Relaxed structures: P63mc ZnO(11-20) on P63mc InN(10-10)

2 cells of ZnO(11-20) on 3 of InN(10-10), with [1-100] along [0001]; the film is strained by +2.2% and +2.1% in the plane and −2.2% along its normal. The learned potential PET-MAD placed the film on the substrate, for up to three pairs of terminations. DFT then relaxed up to 6 Å on each side of the interface, with the rest of the substrate held and the rest of the film rigid, and the same atoms of each slab alone.

The strained slab of P63mc ZnO(11-20) alone (56 O and 56 Zn atoms), relaxed in r2SCAN+rVV10:
112
Lattice="0 5.723 0 -10.6212 0 0 0 0 33.6" pbc="T T F"
O -8.32 3.545 6.571
O -3.011 3.545 6.572
O -5.668 5.444 6.57
O -0.356 5.443 6.571
Zn -10.148 3.784 6.816
Zn -4.838 3.784 6.816
Zn -7.494 5.204 6.816
Zn -2.183 5.204 6.817
Zn -10.286 0.733 8.069
O -8.3 0.682 8.124
Zn -4.977 0.733 8.069
O -2.99 0.683 8.125
Zn -7.631 2.53 8.069
Zn -2.32 2.53 8.07
O -5.646 2.582 8.121
O -0.334 2.582 8.121
Zn -10.281 3.568 9.729
O -8.289 3.553 9.692
Zn -4.971 3.568 9.729
O -2.979 3.553 9.692
Zn -7.625 5.415 9.73
O -5.634 5.434 9.69
Zn -2.315 5.416 9.73
O -0.323 5.433 9.69
Zn -10.289 0.693 11.268
O -8.296 0.705 11.28
Zn -4.978 0.693 11.268
O -2.986 0.706 11.279
Zn -7.633 2.566 11.267
O -5.642 2.556 11.278
Zn -2.322 2.566 11.267
O -0.331 2.556 11.279
Zn -10.289 3.554 12.848
O -8.292 3.562 12.846
Zn -4.979 3.554 12.848
O -2.981 3.562 12.846
Zn -7.633 5.429 12.847
O -5.636 5.422 12.847
Zn -2.323 5.429 12.847
O -0.326 5.422 12.847
Zn -10.289 0.693 14.428
O -8.292 0.7 14.426
Zn -4.979 0.693 14.428
O -2.981 0.7 14.426
Zn -7.633 2.567 14.426
O -5.636 2.56 14.427
Zn -2.323 2.567 14.426
O -0.326 2.56 14.427
Zn -10.289 3.554 16.007
O -8.292 3.562 16.006
Zn -4.979 3.554 16.007
O -2.981 3.562 16.006
Zn -7.633 5.429 16.006
O -5.636 5.422 16.007
Zn -2.323 5.429 16.006
O -0.326 5.422 16.007
Zn -10.289 0.693 17.587
O -8.292 0.7 17.586
Zn -4.979 0.693 17.587
O -2.981 0.7 17.586
Zn -7.633 2.567 17.586
O -5.636 2.56 17.587
Zn -2.323 2.567 17.586
O -0.326 2.56 17.587
Zn -10.289 3.554 19.167
O -8.292 3.562 19.166
Zn -4.979 3.554 19.167
O -2.981 3.562 19.166
Zn -7.633 5.429 19.166
O -5.636 5.422 19.167
Zn -2.323 5.429 19.166
O -0.326 5.422 19.167
Zn -10.289 0.693 20.747
O -8.292 0.7 20.745
Zn -4.979 0.693 20.747
O -2.981 0.7 20.745
Zn -7.633 2.567 20.746
O -5.636 2.56 20.747
Zn -2.323 2.567 20.746
O -0.326 2.56 20.747
Zn -10.289 3.554 22.327
O -8.292 3.562 22.325
Zn -4.979 3.554 22.327
O -2.981 3.562 22.325
Zn -7.633 5.429 22.326
O -5.636 5.422 22.326
Zn -2.323 5.429 22.326
O -0.326 5.422 22.326
Zn -10.274 0.709 23.873
O -8.283 0.689 23.907
Zn -4.963 0.709 23.873
O -2.972 0.689 23.907
Zn -7.619 2.552 23.873
O -5.627 2.573 23.909
Zn -2.308 2.552 23.873
O -0.317 2.573 23.909
O -8.292 3.543 25.477
O -2.981 3.543 25.477
Zn -10.279 3.595 25.53
Zn -4.968 3.595 25.53
Zn -7.623 5.39 25.529
O -5.638 5.444 25.479
Zn -2.312 5.39 25.529
O -0.327 5.444 25.479
Zn -10.14 0.923 26.785
Zn -4.83 0.923 26.785
Zn -7.485 2.341 26.785
Zn -2.175 2.341 26.785
O -8.312 0.682 27.028
O -3.002 0.682 27.028
O -5.658 2.582 27.03
O -0.347 2.582 27.03
